Relaxed structures: amorphous As37Ge16Se30S17

A learned potential made each cell by melting and quenching, and DFT then relaxed it at 0 K.

A cell of the glass, with its volume free (As36Ge16S17Se29), relaxed in r2SCAN+rVV10:
98
Lattice="14.0291 0 0 0 14.0291 0 0 0 14.0291" pbc="T T T"
S 8.112 12.278 0.014
Ge 6.797 0.083 0.055
As 9.354 3.313 0.079
Se 11.016 14 0.138
S 6.137 9.186 0.233
Ge 11.732 9.11 0.785
Ge 8.215 8.707 0.904
Se 0.628 13.769 1.207
Se 8.172 6.361 1.291
Ge 12.576 0.778 1.733
Se 12.74 3.115 1.699
S 1.573 10.255 1.724
S 6.796 1.386 1.866
Se 11.844 11.197 1.954
S 11.571 7.516 2.319
Ge 0.088 11.777 2.37
Se 4.627 6.568 2.555
S 8.744 9.867 2.74
As 8.534 0.67 3.147
As 4.226 8.868 3.158
Se 5.835 12.188 3.647
As 8.482 6.102 3.704
Ge 9.854 8.155 3.664
S 11.958 0.246 3.833
As 3.821 13.554 3.778
Se 1.246 1.712 3.856
S 8.692 2.787 3.995
As 4.68 1.816 4.412
Ge 6.162 6.62 4.383
Se 11.756 5.375 4.566
Se 2.308 8.561 4.631
Se 0.557 11.975 4.686
Se 5.855 8.914 4.991
Ge 7.259 13.576 5.018
As 13.86 0.235 5.128
Se 10.804 8.983 5.647
As 2.653 2.367 5.728
As 12.632 7.321 5.669
S 5.354 5.014 5.782
As 9.453 2.223 6.028
As 3.94 13.068 6.204
As 5.71 0.803 6.435
Ge 11.024 4.077 6.41
As 8.832 12.176 6.367
As 3.331 9.566 6.536
Se 8.312 6.94 6.734
S 2.373 0.487 6.987
S 12.901 2.974 6.987
Se 1.715 5.433 6.998
Ge 6.943 5.176 7.335
Se 0.985 9.395 7.502
As 7.068 10.978 7.603
Se 7.951 3.018 7.762
S 12.052 11.068 7.882
As 11.874 13.328 7.894
S 4.117 7.942 7.987
Ge 13.737 4.775 8.075
As 12.344 6.797 8.098
As 10.319 5.458 8.315
Ge 1.991 7.408 8.309
As 9.459 13.689 8.278
As 8.808 10.005 9.057
As 6.253 12.727 9.212
As 0.794 12.651 9.285
S 4.788 2.16 9.44
S 6.219 5.371 9.499
As 4.029 11.586 9.479
As 4.211 4.371 9.563
As 12.227 10.127 9.921
As 12.756 13.849 10.117
As 2.732 1.572 10.152
As 11.213 3.934 10.192
Se 13.638 3.951 10.314
As 9.113 12.205 10.264
Se 1.315 6.976 10.532
Se 7.156 9.018 10.482
As 0.606 10.527 10.494
As 2.683 13.186 10.866
Ge 5.912 10.999 10.955
Se 11.433 12.016 11.229
Se 10.647 5.895 11.473
As 3.42 7.323 11.613
Se 7.27 1.145 12.016
Ge 4.097 4.205 12.101
As 7.837 3.492 12.155
Se 2.995 2.153 12.534
S 0.245 11.585 12.531
As 10.801 1.874 12.724
Se 3.165 9.394 12.813
S 2.898 5.811 13.187
As 12.756 3.334 13.328
Se 9.884 9.168 13.281
Se 6.06 4.54 13.38
Se 13.422 8.102 13.435
Ge 6.227 11.263 13.383
As 11.031 5.13 13.709
Ge 0.994 9.817 13.654
Se 4.681 12.97 13.973

A cell of the glass, with its volume free (As38Ge16S17Se31), relaxed in r2SCAN+rVV10:
102
Lattice="14.2528 0 0 0 14.2528 0 0 0 14.2528" pbc="T T T"
As 9.708 0.706 0.259
Se 11.92 1.68 0.273
As 1.692 7.664 0.475
As 7.426 10.601 0.495
Se 6.067 5.218 0.821
Se 13.62 8.082 0.874
As 10.634 12.732 0.851
As 1.904 4.123 0.962
S 7.71 8.498 1.369
As 14.134 10.28 1.693
Se 5.491 13.774 1.821
Se 3.704 2.728 1.945
S 2.408 6.081 1.955
As 2.755 11.817 1.959
As 8.959 11.581 2.189
S 10.954 4.426 2.31
As 8.711 1.566 2.363
Ge 11.943 2.42 2.542
Se 1.069 13.34 2.718
Ge 7.683 13.615 2.763
Se 1.888 9.787 2.979
Se 12.381 10.522 3.329
Se 14.061 2.701 3.564
As 4.413 12.601 3.653
Se 10.524 1.013 3.839
S 5.625 10.705 3.816
S 10.299 7.378 3.928
Ge 11.657 5.622 4.023
S 13.614 6.714 3.989
Ge 4.178 3.649 4.062
Ge 12.219 8.427 4.435
Se 5.293 5.727 4.49
S 5.37 1.98 4.984
S 7.514 13.611 5.013
As 1.355 13.284 5.154
S 2.347 4.111 5.264
Se 8.841 9.947 5.434
Ge 7.051 11.476 5.383
As 12.992 2.023 5.642
Se 13.367 13.906 5.621
S 11.567 4.575 6.013
As 0.791 10.986 6.022
S 8.327 3.902 6.234
Ge 3.793 5.473 6.34
As 12.572 11.099 6.522
S 12.405 8.814 6.611
Ge 6.352 2.982 6.75
As 13.541 5.231 6.952
Se 2.732 7.451 7.053
As 0.16 2.913 7.456
Se 6.367 11.376 7.645
As 10.892 1.124 7.695
Ge 8.172 9.817 7.717
Ge 9.089 2.844 8.103
Se 4.875 4.293 8.081
As 1.303 14.183 8.292
Se 7.129 1.458 8.384
As 10.384 6.395 8.413
As 1.335 11.7 8.393
Se 7.468 7.805 8.71
As 13.272 11.02 8.875
As 12.639 2.309 9.089
Se 12.654 5.956 9.128
S 9.919 10.16 9.073
Se 3.487 0.108 9.345
Ge 2.48 6.98 9.39
S 1.613 4.931 9.516
Se 10.196 13.933 9.512
As 9.032 4.736 9.753
Se 0.951 8.722 9.898
As 9.52 8.12 10.041
Ge 12.333 12.967 9.998
As 14.001 0.506 10.127
Se 4.49 7.037 10.602
Se 5.558 10.715 10.856
As 2.072 3.409 11.299
As 10.632 3.958 11.488
Ge 3.293 13.431 11.511
S 5.848 3.244 11.68
Ge 4.136 9.049 11.803
Se 12.097 9.53 11.757
Se 1.367 12.059 11.925
As 11.774 6.153 12.049
As 1.687 9.59 12.014
Se 6.664 14.056 12.02
Se 14.112 3.084 12.197
S 7.222 6.762 12.178
As 12.216 11.913 12.26
As 1.123 6.394 12.714
As 5.133 12.29 12.657
As 9.836 12.377 12.749
As 8.877 10.143 12.795
Ge 7.05 4.661 12.966
Se 3.181 0.994 13.129
As 3.004 4.893 13.075
As 5.568 1.586 13.252
Se 9.164 3.736 13.41
As 13.478 5.014 13.519
Se 10.476 6.885 13.92
As 10.914 9.247 13.868
S 4.637 8.734 13.984
Ge 6.425 7.387 14.193

A cell of the glass, with its volume free (As36Ge16S17Se29), relaxed in r2SCAN+rVV10:
98
Lattice="14.0276 0 0 0 14.0276 0 0 0 14.0276" pbc="T T T"
As 3.68 6.101 0.015
Se 7.268 10.781 0.299
As 1.709 3.007 0.531
As 7.17 0.678 0.721
S 11.185 6.019 0.664
Se 1.498 12.868 0.772
As 9.535 0.122 1.036
As 12.474 4.183 1.062
As 1.529 6.366 1.14
Ge 0.582 10.69 1.198
S 6.885 5.165 1.404
As 10.964 9.599 1.611
As 5.545 6.974 1.662
As 12.286 7.516 1.943
As 2.443 9.634 2.522
Se 12.665 11 2.518
As 1.853 4.367 2.648
Se 5.544 12.635 2.57
Se 4.696 2.54 2.664
Ge 7.396 11.149 2.677
S 12.291 0.419 2.806
As 7.006 1.958 2.842
As 10.397 1.66 2.85
As 9.07 7.527 3.048
As 13.529 4.93 3.206
As 8.225 5.191 3.2
S 9.439 11.896 3.32
Se 4.465 6.472 3.735
S 11.131 7.237 3.902
S 1.247 8.362 4.003
Se 2.492 11.552 4.031
Se 1.554 1.148 4.061
S 6.456 9.741 4.134
As 6.703 13.895 4.258
Ge 13.272 1.326 4.587
Ge 6.407 5.581 4.844
S 9.561 1.103 4.881
Se 12.637 3.574 4.95
Ge 4.46 2.49 5.012
Ge 8.117 8.535 5.076
As 9.39 12.906 5.392
As 2.126 3.007 5.471
Ge 1.964 9.844 5.548
As 4.727 0.164 5.679
As 11.805 12.263 5.983
Se 6.033 3.738 6.271
S 7.116 7.026 6.397
Se 2.47 5.841 6.54
Se 3.988 9.291 6.615
Se 9.279 9.975 6.574
Se 12.769 0.34 6.662
Se 13.174 7.04 6.782
S 0.459 10.652 6.946
S 2.55 2.238 7.611
Ge 5.507 0.108 8.046
Ge 3.175 7.588 8.023
As 10.229 8.261 8.026
S 10.718 5.051 8.133
Ge 13.76 8.905 8.134
Ge 2.151 4.331 8.341
Se 11.27 12.003 8.317
Se 9.465 1.919 8.394
Se 7.49 12.891 8.514
Se 3.567 12.885 8.642
Ge 12.705 5.863 8.826
As 4.989 6.34 9.099
Se 14.015 3.914 9.183
S 1.431 7.977 9.408
As 11.763 9.732 9.36
Se 5.837 1.867 9.645
Ge 9.888 3.768 9.744
As 8.339 8.231 9.699
Ge 7.97 0.786 9.849
S 3.577 4.814 10.014
Se 5.047 9.979 10.204
S 8.071 4.801 10.604
Se 12.49 7.285 10.641
As 2.728 10.657 10.65
Se 8.681 10.333 10.841
As 3.719 12.97 11.035
As 11.457 1.016 11.077
As 5.263 7.774 11.16
Se 1.862 0.517 11.317
As 9.436 6.561 11.262
S 11.339 3.281 11.395
Se 13.773 11.33 11.634
As 9.186 0.227 11.941
As 2.961 7.402 11.985
Ge 0.423 13.354 12.738
As 2.839 9.692 12.937
As 0.343 9.513 13.088
Ge 8.872 9.552 13.063
Se 12.586 0.751 13.233
Se 8.256 7.293 13.262
S 11.034 10.01 13.434
Se 3.734 3.765 13.515
As 8.92 2.051 13.599
As 0.328 4.827 13.59

A cell of the glass, with its volume free (As38Ge16S17Se31), relaxed in r2SCAN+rVV10:
102
Lattice="14.2209 0 0 0 14.2209 0 0 0 14.2209" pbc="T T T"
S 13.268 1.01 0.048
As 5.885 2.414 0.032
Ge 6.158 4.81 0.565
S 4.458 6.255 0.563
Se 14.085 6.663 0.61
As 11.883 7.611 0.849
As 4.473 13.614 0.791
As 12.528 10.034 0.974
S 1.283 11.632 1.144
S 4.459 9.613 1.414
Se 2.238 3.764 1.518
Se 10.01 3.758 1.645
Ge 3.388 11.546 1.87
Ge 13.361 1.283 2.295
Ge 6.108 2.298 2.475
As 0.31 10.104 2.495
Se 7.891 0.732 2.779
Se 13.144 3.533 2.93
Se 6.471 4.598 2.924
Se 11.44 0.101 3.093
S 1.058 0.474 3.132
As 9.841 5.703 3.106
Se 11.891 6.972 3.145
Ge 9.889 1.973 3.244
Ge 2.348 2.324 3.364
Ge 4.524 9.232 3.642
Se 4.444 1.346 3.92
Se 13.428 11.709 3.934
Se 9.889 10.118 4.134
Se 3.546 7.15 4.267
Se 3.385 11.265 4.255
Se 6.773 9.116 4.434
As 9.238 12.393 4.618
As 6.732 12.433 4.75
S 1.875 3.675 5.11
As 12.075 10.117 5.147
Ge 13.881 3.283 5.168
Ge 10.645 4.728 5.264
S 9.849 2.638 5.379
As 7.463 5.805 5.829
S 12.747 5.011 6.023
As 6.24 10.609 6.296
As 1.635 0.692 6.507
Se 13.493 1.348 6.467
Se 6.794 14.103 6.526
Se 6.517 3.723 6.634
Ge 4.211 7.152 6.595
Se 1.133 12.594 6.827
Se 9.616 6.083 6.888
As 11.854 11.813 7.005
As 9.521 12.51 7.022
As 4.476 13.97 7.094
S 2.97 5.603 7.645
Se 0.067 7.393 7.647
As 6.425 6.999 7.689
Se 3.421 9.086 7.695
As 8.316 10.443 7.678
Ge 14.153 9.844 7.82
As 11.706 9.886 8.495
Se 4.561 1.636 8.569
S 4.43 12.292 8.633
As 5.829 4.754 8.706
As 2.158 1.684 8.801
As 2.083 7.38 8.855
Ge 2.163 12.28 8.945
Se 8.778 1.259 9.238
As 13.66 3.956 9.289
As 7.431 11.894 9.536
As 11.269 4.494 9.601
As 11.109 1.919 9.67
S 11.948 13.264 9.69
As 8.119 4.577 9.891
Se 1.202 10.384 9.97
Se 1.642 14.133 10.303
As 11.944 11.309 10.507
As 6.121 10.03 10.614
As 0.378 5.442 10.995
S 8.762 7.814 10.974
As 9.302 11.176 11.034
Se 13.764 2.27 11.104
As 7.917 2.454 11.123
Se 5.208 6.976 11.134
Se 13.166 7.365 11.062
Ge 7.426 6.14 11.615
As 10.364 2.388 11.989
Se 3.071 3.829 12.118
As 11.169 4.734 12.077
Se 4.501 10.975 12.137
As 7.928 9.496 12.285
S 2.437 7.998 12.526
As 8.916 13.179 12.457
As 13.47 4.045 12.732
Ge 3.675 6.104 12.726
Ge 0.227 7.993 12.939
As 5.577 12.965 12.895
S 13.57 10.041 13.219
S 10.931 13.063 13.446
S 7.929 5.771 13.79
S 2.705 0.423 13.993
Ge 3.466 2.545 14.132
Se 7.501 12.167 14.131
As 10.998 0.948 14.193

A cell of the glass, with its volume free (As36Ge16S17Se29), relaxed in r2SCAN+rVV10:
98
Lattice="13.9393 0 0 0 13.9393 0 0 0 13.9393" pbc="T T T"
S 5.956 3.297 0.204
As 11.667 5.41 0.224
Se 13.809 0.394 0.345
As 10.473 7.579 0.371
Ge 7.793 10.346 0.417
S 6.154 11.805 0.497
Ge 1.084 4.715 0.578
As 12.476 9.044 0.726
Se 3.739 0.473 0.99
Ge 5.901 7.558 1.129
Ge 1.619 0.875 1.894
As 2.861 6.024 1.887
As 12.128 13.611 1.864
Se 1.098 10.721 2.024
S 7.533 6.277 2.126
S 8.708 9.98 2.43
Se 4.994 9.133 2.628
Se 1.326 3.124 2.661
As 3.697 3.798 2.729
As 11.315 5.009 2.656
As 10.355 7.331 2.848
As 13.528 6.079 2.977
As 12.649 8.395 3.09
Ge 13.684 12.139 3.109
Se 12.183 1.717 3.171
Se 8.114 3.412 3.489
As 7.048 9.258 3.88
Se 1.558 13.628 4.028
As 7.056 5.462 4.216
As 6.841 11.622 4.535
Se 5.707 1.22 4.566
Se 11.998 11.404 4.701
Se 3.577 4.917 4.801
S 9.194 0.386 4.983
Ge 11.21 1.322 5.327
Se 13.832 5.779 5.347
As 1.252 9.153 5.299
As 7.77 2.11 5.508
Se 8.896 6.454 5.579
As 4.584 11.521 5.63
Ge 1.226 1.686 5.738
Se 3.117 7.95 6.119
S 10.821 3.355 6.167
Se 8.509 11.127 6.22
As 13.291 7.93 6.324
Ge 4.86 13.846 6.395
As 1.468 11.25 6.678
As 13.039 0.423 6.831
Ge 13.044 11.874 6.777
As 4.318 3.858 6.914
S 5.424 5.844 7.18
Se 2.878 0.799 7.423
As 5.126 10.35 7.721
As 12.452 3.589 7.759
Ge 8.553 6.154 7.931
S 6.482 0.022 7.97
Ge 2.292 6.77 8.02
Ge 7.078 11.76 7.982
Se 2.334 4.372 8.177
S 11.632 10.836 8.156
S 0.148 7.35 8.338
Se 10.76 6.82 8.532
Se 8.176 3.859 8.661
As 11.983 1.396 8.866
As 1.778 10.306 8.947
Se 7.357 7.783 9.249
Ge 5.387 6.488 9.33
As 3.812 11.7 9.368
As 11.123 4.699 9.594
S 3.469 7.515 9.827
S 8.219 11.284 9.848
As 0.607 12.068 10.213
As 12.135 11.39 10.315
Se 13.85 1.477 10.399
Se 13.198 5.208 10.719
Ge 7.545 4.235 10.938
S 5.438 5.02 10.969
As 7.624 13.128 10.979
Se 12.104 9.133 11.22
Se 4.958 1.513 11.315
As 4.743 10.337 11.275
As 0.512 8.662 11.56
As 13.131 3.162 12.018
S 8.948 5.64 11.969
Se 10.826 2.442 12.077
As 5.587 12.457 12.346
Ge 6.972 2.268 12.405
As 0.806 10.943 12.433
As 9.522 13.169 12.476
S 2.322 3.493 12.876
Se 3.099 10.758 13.048
S 9.648 11.074 13.348
Ge 4.082 2.305 13.384
S 7.087 8.456 13.385
As 9.676 4.087 13.465
Se 8.187 0.768 13.848
Se 0.408 7.769 13.793
Se 4.23 6.396 13.919

A cell of the glass, with its volume free (As38Ge16S17Se31), relaxed in r2SCAN+rVV10:
102
Lattice="14.0633 0 0 0 14.0633 0 0 0 14.0633" pbc="T T T"
Ge 13.889 13.762 0.04
As 1.794 2.609 0.166
Se 0.947 11.437 0.277
Se 11.687 13.066 0.318
S 3.465 1.155 0.687
As 3.341 5.862 0.722
Se 6.268 8.744 0.842
Se 5.797 12.576 0.978
Ge 3.894 9.202 1.119
As 11.697 6.362 1.274
Se 13.709 7.628 1.499
As 0.258 1.412 1.755
As 1.881 4.321 2.001
S 9.011 1.539 2.081
As 5.861 3.965 2.081
Ge 6.833 10.691 2.055
As 2.827 11.351 2.068
S 8.964 11.249 2.237
Se 11.929 4.19 2.271
As 10.365 9.307 2.269
As 8.483 6.281 2.443
As 2.346 0.273 2.468
Se 3.126 7.454 2.515
Ge 13.61 11.052 2.631
As 11.321 13.188 2.781
Ge 3.789 3.477 3.336
Ge 7.673 2.868 3.365
As 6.191 6.091 3.419
As 10.716 1.394 3.55
S 1.561 10.397 3.626
S 13.393 13.165 3.654
Se 8.96 8.179 3.847
S 11.894 9.938 3.811
S 3.331 1.4 4.133
Se 5.547 10.689 4.09
As 7.783 13.61 4.179
As 9.028 4.707 4.29
Ge 12.5 4.32 4.627
Se 0.478 3.14 4.89
As 0.652 7.182 4.939
Se 6.785 1.542 5.148
S 12.561 6.516 5.137
Se 9.874 13.917 5.321
Se 3.893 4.725 5.398
S 7.124 5.323 5.36
As 7.184 11.637 5.615
Ge 1.579 5.036 5.775
S 11.313 3.522 6.403
S 2.988 10.45 6.775
As 5.606 12.96 6.987
Se 9.93 6.9 7.058
As 3.213 8.237 7.247
As 0.787 7.74 7.392
As 12.483 13.787 7.604
As 2.318 13.939 7.652
As 11.678 5.353 7.76
Se 13.132 11.559 7.912
Se 6.83 8.155 8.02
As 3.319 2.155 8.134
Se 1.153 5.438 8.093
As 4.562 11.111 8.272
Se 0.362 1.01 8.416
S 5.547 1.981 8.411
Se 7.358 12.955 8.666
As 9.749 1.745 8.939
S 4.913 5.119 8.945
As 8.769 7.167 9.132
As 8.001 4.768 9.152
Se 9.823 10.569 9.409
As 10.326 4.096 9.556
Ge 5.38 7.22 9.617
As 3.195 12.723 9.638
Se 3.301 8.328 9.677
As 11.399 0.156 9.869
Ge 6.472 0.668 9.975
Se 12.309 7.422 10.093
As 1.548 10.971 10.232
Se 2.582 2.586 10.395
As 13.53 12.242 10.531
As 3.719 4.693 10.838
Se 8.364 1.732 10.903
Ge 11.27 9.386 10.888
As 12.937 1.837 10.983
Ge 7.22 5.032 11.473
Se 6.198 10.479 11.519
Ge 8.579 10.548 11.455
S 6.374 7.141 11.618
As 0.569 0.27 11.894
Se 5.264 0.23 11.977
Ge 10.854 4.366 11.992
S 12.749 10.637 12.016
Se 5.434 3.666 12.21
Se 0.256 5.431 12.35
As 2.74 11.164 12.426
As 12.151 6.457 12.473
S 9.709 8.879 12.457
Se 8.867 12.622 12.569
S 11.552 2.37 12.758
Ge 6.534 12.473 12.779
Se 2.893 8.741 12.961
Se 8.854 4.875 13.193
Ge 1.238 6.873 13.953
